Relaxed structures from a DFT study of the Σ3 (112) twin boundary in B20 CoSi

They can include metastable forms and reference structures, such as a clean host or a free molecule. Learned potentials proposed many of the starting structures, and made any amorphous part.

The cleaved cell (56 Co and 56 Si atoms, net moment 5.2 μB), relaxed in r2SCAN:
112
Lattice="6.1976 0 0 0 7.5905 0 0 0 38.404" pbc="T T F"
Co 0.985 3.686 6.63
Si 5.697 1.985 6.779
Si 2.928 4.589 7.414
Si 1.99 1.923 7.534
Co 4.396 6.344 7.46
Si 0.352 5.533 7.783
Co 0.346 0.224 7.96
Co 5.011 3.826 8.032
Co 4.105 1.267 8.204
Si 2.479 7.123 8.283
Co 1.257 3.836 9.185
Si 5.972 2.064 9.323
Si 4.994 7.111 9.465
Si 3.45 2.974 9.588
Co 3.453 5.248 9.639
Co 1.893 1.262 9.795
Co 1.065 6.338 10.006
Si 5.58 4.577 10.198
Co 4.346 1.287 10.912
Si 2.894 7.097 11.098
Si 1.923 4.568 11.231
Si 0.362 0.453 11.436
Co 0.368 2.745 11.45
Co 5.019 6.328 11.595
Co 4.113 3.812 11.814
Si 2.494 2.046 12.003
Co 1.266 6.33 12.706
Si 5.981 4.567 12.9
Si 5.006 2.046 12.999
Co 3.466 0.217 13.224
Si 3.465 5.514 13.236
Co 1.915 3.807 13.389
Co 1.008 1.279 13.603
Si 5.594 7.097 13.787
Co 4.362 3.811 14.522
Si 2.889 2.044 14.674
Si 1.919 7.086 14.783
Si 0.353 2.997 15.016
Co 0.366 5.272 15.028
Co 5.014 1.283 15.148
Co 4.107 6.329 15.398
Si 2.487 4.566 15.602
Co 1.256 1.265 16.228
Si 5.986 7.073 16.433
Si 5.02 4.577 16.645
Si 3.501 0.458 16.787
Co 3.465 2.763 16.818
Co 1.923 6.343 16.967
Co 0.975 3.85 17.238
Si 5.593 2.096 17.366
Co 4.414 6.297 18.111
Si 1.871 2.076 18.271
Co 0.363 0.238 18.437
Si 2.822 4.563 18.353
Co 4.966 3.869 18.901
Co 4.165 1.275 18.965
Si 0.411 5.596 18.963
Si 2.528 7.167 18.99
Co 1.867 1.264 20.274
Si 3.365 2.989 20.3
Co 1.253 3.876 20.263
Si 4.263 5.65 20.324
Si 5.889 2.107 20.354
Co 5.814 7.388 20.622
Co 2.024 6.31 20.976
Si 3.741 0.521 21.206
Co 4.979 3.776 21.744
Si 0.196 5.528 21.972
Si 1.135 0.478 22.226
Si 2.72 4.609 22.291
Co 2.729 2.356 22.412
Co 4.273 6.317 22.52
Co 5.187 1.268 22.78
Si 0.593 3.005 22.904
Co 1.829 6.306 23.626
Si 3.311 0.494 23.845
Si 4.297 3.045 23.921
Co 5.834 4.836 24.121
Si 5.829 7.129 24.169
Co 1.185 1.262 24.345
Co 2.078 3.792 24.504
Si 3.7 5.545 24.704
Co 4.939 1.262 25.433
Si 0.221 3.03 25.618
Si 1.182 5.545 25.719
Si 2.732 2.084 25.95
Co 2.733 7.368 25.946
Co 4.283 3.786 26.083
Co 5.186 6.308 26.307
Si 0.608 0.499 26.531
Co 1.809 3.773 27.234
Si 3.304 5.539 27.389
Si 4.3 0.487 27.482
Si 5.84 4.616 27.735
Co 5.863 2.342 27.776
Co 1.182 6.327 27.886
Co 2.089 1.288 28.129
Si 3.69 3.033 28.283
Co 4.936 6.314 28.987
Si 0.259 0.511 29.267
Si 1.118 3.044 29.547
Co 2.7 4.846 29.515
Si 2.779 7.13 29.474
Co 4.334 1.24 29.586
Co 5.136 3.827 29.848
Si 0.569 5.433 30.208
Co 1.951 1.201 30.761
Si 3.304 2.976 30.869
Si 4.267 5.528 31.089
Co 5.922 7.318 31.302
Co 2.137 6.445 31.582
Si 3.83 0.429 31.774

One form of the boundary (56 Co and 56 Si atoms, net moment 1.8 μB), relaxed in r2SCAN:
112
Lattice="6.1976 0 0 0 7.5905 0 0 0 25.4256" pbc="T T T"
Si 1.184 5.543 0.009
Co 2.731 7.368 0.246
Si 2.737 2.082 0.251
Co 4.286 3.787 0.389
Co 5.186 6.309 0.613
Si 0.604 0.492 0.811
Co 1.836 3.781 1.53
Si 3.308 5.546 1.687
Si 4.277 0.503 1.804
Co 5.83 2.322 2.043
Si 5.842 4.594 2.027
Co 1.182 6.306 2.163
Co 2.09 1.264 2.415
Si 3.71 3.025 2.614
Co 4.939 6.324 3.242
Si 0.209 0.518 3.449
Si 1.177 3.015 3.658
Co 2.731 4.827 3.829
Si 2.696 7.133 3.801
Co 4.273 1.252 3.985
Co 5.221 3.743 4.249
Si 0.604 5.495 4.379
Co 1.78 1.293 5.126
Si 4.326 5.516 5.283
Si 3.374 3.029 5.365
Co 5.833 7.35 5.453
Co 1.229 3.722 5.915
Si 3.667 0.423 6.005
Si 5.783 1.994 5.978
Co 2.032 6.315 5.979
Si 1.934 1.941 7.338
Co 4.944 3.712 7.286
Si 2.832 4.601 7.313
Co 4.328 6.325 7.288
Si 0.306 5.484 7.366
Co 0.383 0.204 7.635
Co 4.171 1.279 7.991
Si 2.454 7.069 8.22
Co 1.218 3.814 8.758
Si 6 2.063 8.984
Si 5.062 7.113 9.237
Si 3.475 2.981 9.303
Co 3.467 5.234 9.427
Co 1.922 1.274 9.538
Co 1.009 6.322 9.794
Si 5.601 4.584 9.912
Co 4.366 1.285 10.64
Si 1.897 4.546 10.934
Si 2.885 7.096 10.857
Co 0.361 2.757 11.135
Si 0.371 0.462 11.182
Co 5.012 6.329 11.355
Co 4.113 3.801 11.523
Si 2.494 2.045 11.72
Co 1.264 6.329 12.45
Si 5.977 4.564 12.622
Si 5.014 2.048 12.721
Co 3.466 0.223 12.958
Si 3.46 5.509 12.963
Co 1.912 3.803 13.102
Co 1.011 1.281 13.326
Si 5.594 7.098 13.524
Co 4.361 3.809 14.242
Si 2.889 2.045 14.4
Si 1.921 7.088 14.516
Si 0.355 2.996 14.74
Co 0.368 5.269 14.755
Co 5.016 1.285 14.876
Co 4.107 6.327 15.128
Si 2.488 4.565 15.327
Co 1.258 1.266 15.954
Si 5.988 7.073 16.162
Si 5.021 4.576 16.37
Si 3.502 0.458 16.514
Co 3.466 2.763 16.542
Co 1.925 6.339 16.698
Co 0.977 3.848 16.962
Si 5.594 2.095 17.092
Co 4.417 6.297 17.839
Si 1.872 2.074 17.996
Si 2.824 4.562 18.078
Co 0.365 0.24 18.166
Co 4.968 3.869 18.628
Co 4.166 1.275 18.692
Si 0.414 5.596 18.69
Si 2.53 7.167 18.718
Co 1.869 1.266 20.001
Si 3.366 2.989 20.026
Co 1.254 3.878 19.998
Si 5.891 2.106 20.079
Si 4.264 5.65 20.051
Co 5.815 7.386 20.348
Co 2.027 6.311 20.704
Si 3.743 0.521 20.933
Co 4.979 3.776 21.471
Si 0.198 5.528 21.697
Si 1.135 0.477 21.95
Si 2.722 4.609 22.016
Co 2.731 2.356 22.14
Co 4.276 6.317 22.251
Co 5.189 1.269 22.507
Si 0.596 3.006 22.625
Co 1.832 6.306 23.353
Si 3.313 0.495 23.57
Si 4.301 3.045 23.647
Co 5.837 4.833 23.848
Si 5.827 7.128 23.895
Co 1.185 1.261 24.068
Co 2.084 3.789 24.236
Si 3.703 5.545 24.433
Co 4.934 1.262 25.162
Si 0.221 3.027 25.335

One form of the boundary (56 Co and 56 Si atoms, net moment 4.8 μB), relaxed in r2SCAN:
112
Lattice="6.1976 0 0 0 7.5905 0 0 0 25.3769" pbc="T T T"
Co 2.789 0.952 0.015
Si 2.777 3.242 0.018
Co 4.335 4.96 0.176
Co 5.24 7.489 0.383
Si 0.656 1.663 0.578
Co 1.876 4.96 1.275
Si 3.369 6.728 1.467
Si 4.337 1.654 1.574
Co 5.883 3.485 1.81
Si 5.889 5.786 1.819
Co 1.23 7.49 1.956
Co 2.131 2.431 2.191
Si 3.759 4.201 2.336
Co 4.991 7.479 3.1
Si 0.267 1.656 3.26
Si 1.22 4.212 3.366
Si 2.784 0.701 3.592
Co 2.774 6.014 3.559
Co 4.328 2.421 3.714
Co 5.257 4.983 4
Si 0.647 6.712 4.247
Co 1.905 2.432 4.925
Si 3.354 4.223 4.856
Si 4.358 6.733 5.27
Co 5.855 0.969 5.368
Si 5.844 3.264 5.377
Co 1.318 4.877 5.56
Co 2.195 7.443 5.72
Si 3.746 1.533 5.864
Co 4.42 4.998 6.77
Si 1.156 1.319 6.959
Si 2.659 3.463 7.043
Co 0.27 6.646 7.29
Co 5.029 2.521 7.485
Si 0.293 4.35 7.487
Co 4.146 7.583 7.544
Si 2.443 6.006 7.673
Co 1.203 2.668 8.694
Si 5.88 0.82 8.844
Si 4.96 5.892 8.892
Si 3.423 1.775 9.066
Co 3.412 4.104 9.094
Co 1.868 0.11 9.187
Co 1.006 5.214 9.491
Si 5.515 3.377 9.716
Co 4.297 0.093 10.383
Si 2.845 5.939 10.559
Si 1.892 3.42 10.725
Co 0.316 1.566 10.924
Si 0.315 6.876 10.906
Co 4.966 5.158 11.065
Co 4.052 2.626 11.288
Si 2.439 0.87 11.461
Co 1.217 5.165 12.172
Si 5.931 3.393 12.376
Si 4.955 0.86 12.482
Si 3.42 4.349 12.706
Co 3.409 6.639 12.703
Co 1.862 2.631 12.865
Co 0.957 0.101 13.072
Si 5.541 5.927 13.267
Co 4.322 2.631 13.963
Si 2.829 0.863 14.156
Si 1.86 5.936 14.262
Si 0.308 1.805 14.507
Co 0.315 4.105 14.498
Co 4.968 0.101 14.644
Co 4.067 5.16 14.879
Si 2.438 3.39 15.024
Co 1.207 0.111 15.788
Si 5.93 5.935 15.949
Si 4.977 3.378 16.055
Co 3.424 1.577 16.247
Si 3.414 6.89 16.28
Co 1.87 5.169 16.402
Co 0.941 2.608 16.688
Si 5.551 0.879 16.935
Si 2.843 3.367 17.544
Co 4.293 5.158 17.613
Si 1.84 0.858 17.958
Si 0.353 4.327 18.066
Co 0.343 6.621 18.056
Co 4.879 2.714 18.249
Co 4.003 0.147 18.408
Si 2.452 6.057 18.553
Co 1.777 2.593 19.458
Si 5.042 6.271 19.648
Si 3.539 4.128 19.732
Co 5.928 0.945 19.979
Co 2.052 0.008 20.233
Si 5.904 3.241 20.175
Co 1.169 5.07 20.173
Si 3.755 1.585 20.361
Co 4.995 4.922 21.382
Si 0.318 6.771 21.532
Si 1.238 1.699 21.58
Co 2.785 3.487 21.783
Si 2.775 5.816 21.754
Co 4.33 7.481 21.875
Co 5.192 2.376 22.179
Si 0.682 4.214 22.404
Co 1.901 7.498 23.071
Si 3.352 1.651 23.248
Si 4.306 4.171 23.413
Si 5.882 0.715 23.594
Co 5.881 6.025 23.612
Co 1.232 2.432 23.753
Co 2.146 4.964 23.977
Si 3.759 6.721 24.149
Co 4.98 2.425 24.86
Si 0.266 4.197 25.064
Si 1.243 6.731 25.171

One form of the boundary (56 Co and 56 Si atoms, net moment 1.8 μB), relaxed in r2SCAN:
112
Lattice="6.1976 0 0 0 7.5905 0 0 0 25.3598" pbc="T T T"
Co 1.901 5.88 0.124
Co 2.792 0.815 0.352
Si 4.411 2.581 0.522
Co 5.641 5.882 1.241
Si 0.931 0.044 1.439
Si 1.905 2.577 1.513
Co 3.454 4.416 1.749
Si 3.433 6.705 1.789
Co 4.981 0.806 1.898
Co 5.9 3.344 2.104
Si 1.323 5.136 2.315
Co 2.547 0.814 3.127
Si 4.028 2.556 3.213
Si 5.009 5.125 3.313
Si 0.328 1.604 3.458
Co 1.935 3.369 3.626
Co 0.369 6.908 3.579
Co 2.8 5.901 3.972
Si 4.401 0.028 4.16
Co 5.585 3.324 4.724
Si 0.96 5.124 5.015
Si 3.515 4.16 5.23
Si 1.294 2.473 5.539
Co 5.035 5.825 5.507
Si 1.882 7.532 5.516
Co 5.95 0.766 5.596
Co 3.468 1.839 5.657
Co 0.499 4.201 6.945
Co 2.734 5.696 6.885
Si 4.251 7.535 6.937
Si 5.296 2.432 6.962
Si 2.664 3.427 7.418
Co 1.21 1.677 7.568
Co 0.382 6.776 7.569
Si 4.862 5.11 7.813
Co 3.666 1.711 8.504
Si 2.188 7.522 8.695
Si 1.239 5.038 8.856
Si 5.839 0.876 9.058
Co 5.821 3.174 9.11
Co 4.286 6.803 9.187
Co 3.403 4.273 9.418
Si 1.786 2.464 9.673
Co 0.558 6.768 10.317
Si 5.274 5.015 10.517
Si 4.286 2.477 10.635
Co 2.758 0.656 10.859
Si 2.758 5.965 10.852
Co 1.21 4.243 11.011
Co 0.291 1.707 11.242
Si 4.887 7.541 11.421
Co 3.654 4.248 12.112
Si 2.17 2.473 12.318
Si 1.207 7.538 12.419
Si 5.846 3.425 12.647
Co 5.851 5.727 12.641
Co 4.297 1.711 12.804
Co 3.406 6.776 13.031
Si 1.786 5.009 13.202
Co 0.556 1.709 13.921
Si 5.266 7.547 14.119
Si 4.292 5.014 14.193
Co 2.744 3.175 14.429
Si 2.765 0.885 14.469
Co 1.217 6.785 14.578
Co 0.297 4.247 14.784
Si 4.874 2.455 14.995
Co 3.65 6.777 15.807
Si 2.17 5.035 15.893
Si 1.189 2.465 15.993
Si 5.87 5.987 16.137
Co 5.829 0.682 16.259
Co 4.263 4.222 16.306
Co 3.398 1.69 16.652
Si 1.797 7.562 16.84
Co 0.612 4.267 17.403
Si 5.237 2.466 17.695
Si 2.682 3.431 17.91
Si 4.316 0.058 18.196
Co 1.162 1.766 18.187
Si 4.904 5.117 18.219
Co 2.73 5.751 18.337
Co 0.248 6.824 18.276
Si 1.947 0.055 19.616
Co 3.464 1.895 19.565
Co 5.698 3.389 19.624
Si 0.902 5.158 19.642
Si 3.534 4.164 20.098
Co 5.816 0.815 20.249
Co 4.987 5.914 20.248
Si 1.336 2.481 20.493
Co 2.531 5.879 21.183
Si 4.01 0.069 21.374
Si 4.959 2.553 21.536
Si 0.359 6.714 21.738
Co 0.376 4.417 21.79
Co 1.912 0.787 21.867
Co 2.795 3.317 22.098
Si 4.412 5.127 22.352
Co 5.64 0.822 22.997
Si 0.924 2.575 23.197
Si 1.912 5.113 23.315
Si 3.44 1.625 23.532
Co 3.439 6.935 23.539
Co 4.987 3.347 23.691
Co 5.907 5.883 23.922
Si 1.311 0.05 24.101
Co 2.544 3.343 24.792
Si 4.028 5.118 24.998
Si 4.991 0.053 25.099
Co 0.347 1.864 25.32
Si 0.352 4.166 25.326

One form of the boundary (110 Co and 110 Si atoms, net moment 14.7 μB), relaxed in r2SCAN:
220
Lattice="6.1976 7.5905 0 -6.1976 7.5905 0 0 0 25.2679" pbc="T T T"
Co -3.405 8.547 0
Co 2.787 8.552 -0.001
Si -3.412 10.835 0.017
Si 2.783 10.846 0.01
Co -1.856 4.973 0.179
Co -1.854 12.559 0.174
Co -0.956 7.499 0.372
Co 5.248 7.495 0.381
Si 0.662 1.668 0.576
Si 0.66 9.26 0.557
Co 1.884 4.966 1.273
Co 1.887 12.56 1.27
Si -2.819 6.731 1.469
Si 3.373 6.739 1.468
Si -1.853 9.251 1.56
Si 4.341 9.253 1.561
Co -0.315 3.5 1.808
Si -0.31 5.795 1.817
Co -0.303 11.087 1.797
Si -0.294 13.384 1.812
Co -4.952 7.494 1.949
Co 1.231 7.493 1.943
Co -4.061 10.023 2.188
Co 2.141 10.025 2.163
Si -2.428 11.8 2.329
Si -2.442 4.218 2.367
Co -1.194 7.479 3.094
Co 5.003 7.486 3.098
Si 0.272 9.251 3.229
Si 0.27 1.659 3.255
Si 1.212 4.216 3.345
Si 1.255 11.81 3.356
Co -3.372 6.019 3.583
Co 2.764 6.033 3.563
Si -3.395 8.284 3.587
Si 2.79 8.306 3.587
Co -1.865 2.423 3.686
Co -1.863 10.015 3.695
Co -1 4.973 4.049
Co -0.935 12.586 3.992
Si 0.672 14.31 4.23
Si 0.633 6.721 4.268
Si 3.36 4.23 4.838
Co 1.893 10.041 4.819
Co 1.919 2.418 4.908
Si -2.837 4.183 5.068
Si 4.315 6.753 5.238
Si -0.34 3.233 5.35
Co -0.32 8.587 5.34
Si -0.316 10.883 5.347
Co -0.362 0.951 5.374
Si -1.749 6.718 5.365
Co 1.287 4.879 5.503
Co 1.353 12.534 5.509
Co -3.957 7.407 5.721
Co 2.166 7.524 5.728
Si -2.432 9.107 5.85
Si 3.71 9.281 5.907
Co -1.72 12.575 6.728
Si -5.017 8.892 6.94
Si 1.212 9.16 6.857
Si 2.644 3.474 6.995
Co 0.216 6.618 7.168
Co 0.3 14.224 7.26
Co -1.064 2.483 7.434
Si 0.207 4.358 7.401
Co -1.19 10.139 7.442
Si 0.465 11.869 7.429
Co 4.177 7.582 7.46
Si -3.689 5.838 7.584
Si 2.425 6.022 7.562
Co -2.147 7.606 7.617
Co 1.221 2.683 8.671
Si -1.336 5.851 8.733
Si -0.313 8.378 8.728
Co 1.138 10.211 8.741
Si -0.321 0.811 8.797
Si -1.212 13.466 8.825
Si 3.384 9.416 8.892
Co -2.817 4.112 9.011
Si -2.782 9.376 9.025
Co -2.79 11.691 9.021
Co -4.346 7.702 9.115
Co 1.847 7.701 9.116
Co 1.032 5.209 9.394
Co 1.025 12.774 9.446
Si -0.72 3.367 9.616
Si -0.706 10.954 9.677
Co -1.938 7.676 10.308
Co 4.276 7.697 10.292
Si -3.348 5.911 10.506
Si 2.84 5.95 10.493
Si 1.887 3.424 10.678
Si 1.906 10.991 10.678
Si 0.296 6.848 10.818
Co 0.317 1.542 10.861
Co 0.293 9.105 10.877
Si 0.302 14.448 10.851
Co -1.229 5.149 10.974
Co -1.241 12.748 10.999
Co -2.138 2.625 11.227
Co -2.153 10.216 11.246
Si -3.763 8.458 11.413
Si 2.432 8.463 11.384
Co 1.215 5.16 12.105
Co 1.21 12.742 12.117
Si -0.273 3.392 12.309
Si -0.267 10.973 12.321
Si -1.253 8.439 12.424
Si 4.939 8.443 12.414
Si -2.783 4.335 12.644
Co -2.787 6.629 12.632
Co 3.405 6.634 12.634
Si 3.412 4.347 12.651
Co 1.854 2.622 12.808
Co 1.856 10.208 12.813
Co -5.248 7.686 13.015
Co 0.956 7.682 13.006
Si -0.66 5.921 13.191
Si -0.662 13.513 13.209
Co -1.887 2.621 13.904
Co -1.884 10.215 13.907
Si -3.373 8.442 14.102
Si 2.819 8.45 14.103
Si -4.341 5.928 14.195
Si 1.853 5.93 14.194
Si 0.294 1.797 14.446
Co 0.303 4.094 14.431
Co 0.315 11.681 14.442
Si 0.31 9.386 14.451
Co -1.231 7.688 14.577
Co 4.952 7.687 14.583
Co -2.141 5.156 14.797
Co 4.061 5.158 14.822
Si 2.428 3.381 14.963
Si 2.442 10.963 15.001
Co -5.003 7.695 15.732
Co 1.194 7.702 15.728
Si -0.272 5.93 15.863
Si -0.27 13.522 15.889
Si -1.255 3.371 15.99
Si -1.212 10.965 15.979
Si -2.79 6.875 16.221
Si 3.395 6.897 16.221
Co -2.764 9.148 16.197
Co 3.372 9.162 16.217
Co 1.863 5.166 16.329
Co 1.865 12.758 16.32
Co 0.935 2.595 16.626
Co 1 10.208 16.683
Si -0.672 0.871 16.864
Si -0.633 8.46 16.902
Co -1.893 5.14 17.452
Si -3.36 10.951 17.472
Co -1.919 12.763 17.542
Si 2.837 10.998 17.702
Si -4.315 8.428 17.872
Si 0.316 4.298 17.981
Co 0.32 6.594 17.974
Si 1.749 8.463 17.999
Si 0.34 11.948 17.984
Co 0.362 14.23 18.008
Co -1.353 2.647 18.143
Co -1.287 10.302 18.137
Co -2.166 7.657 18.362
Co 3.957 7.774 18.355
Si -3.71 5.9 18.541
Si 2.432 6.074 18.484
Co 1.72 2.606 19.362
Si -1.212 6.021 19.491
Si 5.017 6.289 19.574
Si -2.644 11.707 19.629
Co -0.216 8.563 19.802
Co -0.3 0.957 19.894
Si -0.207 10.823 20.035
Si -0.465 3.312 20.062
Co 1.19 5.042 20.076
Co -4.177 7.599 20.094
Co 1.064 12.698 20.068
Si -2.425 9.159 20.196
Si 3.689 9.343 20.218
Co 2.147 7.575 20.251
Co -1.221 12.498 21.305
Co -1.138 4.97 21.375
Si 0.313 6.804 21.361
Si 1.336 9.33 21.366
Si 0.321 14.37 21.431
Si 1.212 1.715 21.459
Si -3.384 5.765 21.526
Co 2.817 11.069 21.645
Co 2.79 3.49 21.655
Si 2.782 5.805 21.659
Co 4.346 7.479 21.749
Co -1.847 7.48 21.75
Co -1.032 9.972 22.028
Co -1.025 2.407 22.08
Si 0.72 11.814 22.25
Si 0.706 4.227 22.311
Co -4.276 7.484 22.926
Co 1.938 7.505 22.942
Si -2.84 9.231 23.127
Si 3.348 9.27 23.139
Si -1.906 4.19 23.312
Si -1.887 11.757 23.312
Si -0.302 0.733 23.485
Co -0.293 6.076 23.51
Si -0.296 8.333 23.452
Co -0.317 13.639 23.495
Co 1.241 2.433 23.633
Co 1.229 10.032 23.607
Co 2.153 4.965 23.88
Co 2.138 12.556 23.861
Si -2.432 6.718 24.018
Si 3.763 6.724 24.047
Co -1.215 10.021 24.739
Co -1.21 2.439 24.751
Si 0.273 11.789 24.943
Si 0.267 4.208 24.955
Si -4.939 6.738 25.048
Si 1.253 6.742 25.057

The cleaved cell (56 Co and 56 Si atoms, net moment 8.8 μB), relaxed in r2SCAN:
112
Lattice="6.1976 0 0 0 7.5905 0 0 0 38.4256" pbc="T T F"
Co 4.379 6.304 7.032
Si 1.974 2.007 7.126
Si 2.905 4.542 7.09
Si 0.332 5.539 7.362
Co 0.358 0.199 7.509
Co 4.989 3.814 7.634
Co 4.128 1.236 7.824
Si 2.47 7.098 7.849
Co 1.281 3.883 8.622
Si 6.02 2.074 8.757
Si 5.014 7.098 9.024
Si 3.451 2.964 9.153
Co 3.452 5.243 9.26
Co 1.928 1.255 9.36
Co 1.046 6.344 9.595
Si 5.593 4.563 9.764
Co 4.339 1.279 10.481
Si 2.898 7.092 10.661
Si 1.901 4.555 10.78
Si 0.362 0.461 10.992
Co 0.358 2.747 10.965
Co 5.023 6.326 11.165
Co 4.113 3.801 11.384
Si 2.485 2.041 11.559
Co 1.26 6.329 12.271
Si 5.978 4.561 12.458
Si 5.016 2.04 12.553
Co 3.466 0.209 12.787
Si 3.459 5.507 12.793
Co 1.908 3.799 12.941
Co 1.01 1.275 13.163
Si 5.593 7.096 13.348
Co 4.359 3.806 14.082
Si 2.889 2.038 14.233
Si 1.918 7.083 14.344
Si 0.353 2.993 14.574
Co 0.365 5.268 14.588
Co 5.015 1.28 14.708
Co 4.106 6.324 14.959
Si 2.485 4.562 15.16
Co 1.256 1.261 15.789
Si 5.985 7.069 15.992
Si 5.019 4.573 16.203
Si 3.501 0.454 16.346
Co 3.465 2.759 16.377
Co 1.922 6.338 16.528
Co 0.975 3.846 16.796
Si 5.593 2.092 16.924
Co 4.414 6.293 17.672
Si 1.871 2.071 17.829
Si 2.822 4.558 17.91
Co 0.362 0.234 17.998
Co 4.165 1.272 18.525
Co 4.966 3.865 18.461
Si 0.412 5.592 18.523
Si 2.528 7.163 18.55
Co 1.867 1.263 19.833
Co 1.251 3.876 19.834
Si 5.889 2.104 19.911
Si 3.363 2.987 19.859
Si 4.261 5.648 19.883
Co 5.813 7.385 20.183
Co 2.025 6.31 20.538
Si 3.741 0.519 20.765
Co 4.977 3.774 21.305
Si 0.195 5.525 21.529
Si 1.133 0.475 21.783
Si 2.719 4.607 21.849
Co 2.728 2.353 21.973
Co 4.273 6.314 22.083
Co 5.186 1.266 22.341
Si 0.594 3.004 22.456
Co 1.828 6.303 23.191
Si 3.309 0.49 23.401
Si 4.298 3.044 23.481
Co 5.832 4.832 23.679
Si 5.825 7.124 23.724
Co 1.183 1.258 23.901
Co 2.082 3.788 24.067
Si 3.7 5.54 24.266
Co 4.934 1.258 24.987
Si 0.215 3.027 25.162
Si 1.174 5.545 25.276
Si 2.741 2.08 25.499
Co 2.727 7.363 25.509
Co 4.288 3.786 25.655
Co 5.18 6.307 25.874
Si 0.602 0.484 26.07
Co 1.827 3.786 26.76
Si 3.302 5.544 26.949
Si 4.289 0.491 27.043
Co 5.838 2.328 27.305
Si 5.832 4.604 27.314
Co 1.165 6.312 27.454
Co 2.095 1.262 27.676
Si 3.703 3.051 27.879
Co 4.931 6.303 28.563
Si 0.227 0.49 28.74
Si 1.185 3.024 28.832
Co 2.744 4.876 29.077
Si 2.727 7.138 29.068
Co 4.278 1.237 29.162
Co 5.093 3.799 29.6
Si 0.54 5.538 29.79
Co 1.857 1.224 30.386
Si 3.274 3.019 30.635
Si 4.27 5.647 30.712
Co 5.841 7.425 30.784
Si 5.906 2.063 30.894
Co 1.225 3.724 30.865
Co 2.144 6.372 31.132
Si 3.762 0.405 31.393

The cleaved cell (56 Co and 56 Si atoms, net moment 9.8 μB), relaxed in r2SCAN:
112
Lattice="6.1976 0 0 0 7.5905 0 0 0 38.4256" pbc="T T F"
Co 0.995 3.684 6.635
Si 5.7 1.993 6.784
Si 2.929 4.57 7.424
Si 1.988 1.916 7.513
Co 4.388 6.339 7.471
Si 0.351 5.528 7.775
Co 0.336 0.219 7.97
Co 5.014 3.826 8.037
Co 4.106 1.256 8.232
Si 2.469 7.114 8.279
Co 1.255 3.839 9.206
Si 5.975 2.072 9.323
Si 4.997 7.102 9.471
Si 3.451 2.99 9.588
Co 3.453 5.255 9.648
Co 1.909 1.282 9.789
Co 1.068 6.347 10.015
Si 5.58 4.579 10.202
Co 4.334 1.292 10.91
Si 2.898 7.092 11.104
Si 1.93 4.57 11.238
Si 0.362 0.446 11.444
Co 0.373 2.727 11.451
Co 5.021 6.329 11.604
Co 4.122 3.813 11.825
Si 2.5 2.053 12.017
Co 1.27 6.33 12.712
Si 5.983 4.569 12.91
Si 5.007 2.046 13.008
Co 3.47 0.219 13.227
Si 3.467 5.515 13.245
Co 1.914 3.808 13.395
Co 1.01 1.282 13.608
Si 5.598 7.098 13.797
Co 4.361 3.812 14.529
Si 2.89 2.043 14.684
Si 1.921 7.088 14.791
Si 0.353 2.998 15.025
Co 0.368 5.274 15.035
Co 5.015 1.283 15.155
Co 4.109 6.33 15.404
Si 2.489 4.568 15.611
Co 1.257 1.266 16.232
Si 5.988 7.074 16.442
Si 5.021 4.578 16.653
Si 3.501 0.458 16.794
Co 3.467 2.763 16.824
Co 1.924 6.341 16.975
Co 0.975 3.85 17.244
Si 5.594 2.097 17.374
Co 4.417 6.298 18.119
Si 1.871 2.076 18.276
Co 0.365 0.241 18.445
Si 2.822 4.564 18.36
Co 4.967 3.87 18.91
Co 4.166 1.275 18.972
Si 0.412 5.598 18.974
Si 2.529 7.168 18.997
Co 1.869 1.267 20.28
Si 3.364 2.99 20.307
Co 1.252 3.88 20.279
Si 4.263 5.652 20.331
Si 5.891 2.107 20.357
Co 5.813 7.388 20.629
Co 2.026 6.313 20.983
Si 3.742 0.521 21.213
Co 4.978 3.778 21.753
Si 0.197 5.529 21.976
Si 1.135 0.478 22.231
Si 2.719 4.609 22.294
Co 2.73 2.356 22.423
Co 4.276 6.316 22.532
Co 5.189 1.27 22.787
Si 0.595 3.006 22.906
Co 1.831 6.305 23.633
Si 3.313 0.492 23.85
Si 4.299 3.045 23.927
Co 5.835 4.836 24.129
Si 5.83 7.13 24.173
Co 1.186 1.261 24.352
Co 2.076 3.791 24.52
Si 3.703 5.544 24.71
Co 4.938 1.26 25.439
Si 0.217 3.027 25.622
Si 1.184 5.548 25.715
Si 2.735 2.082 25.952
Co 2.736 7.364 25.955
Co 4.282 3.785 26.093
Co 5.196 6.309 26.327
Si 0.609 0.503 26.533
Co 1.809 3.776 27.271
Si 3.312 5.54 27.39
Si 4.301 0.49 27.489
Si 5.829 4.605 27.749
Co 5.866 2.338 27.789
Co 1.181 6.3 27.884
Co 2.078 1.289 28.131
Si 3.695 3.028 28.292
Co 4.941 6.31 28.994
Si 0.254 0.515 29.281
Co 2.697 4.86 29.504
Si 2.773 7.135 29.484
Co 4.327 1.237 29.593
Si 1.105 3.041 29.571
Co 5.117 3.831 29.862
Si 0.559 5.423 30.236
Co 1.945 1.201 30.77
Si 3.3 2.972 30.894
Si 4.258 5.53 31.106
Co 5.912 7.317 31.311
Co 2.132 6.447 31.587
Si 3.824 0.431 31.791
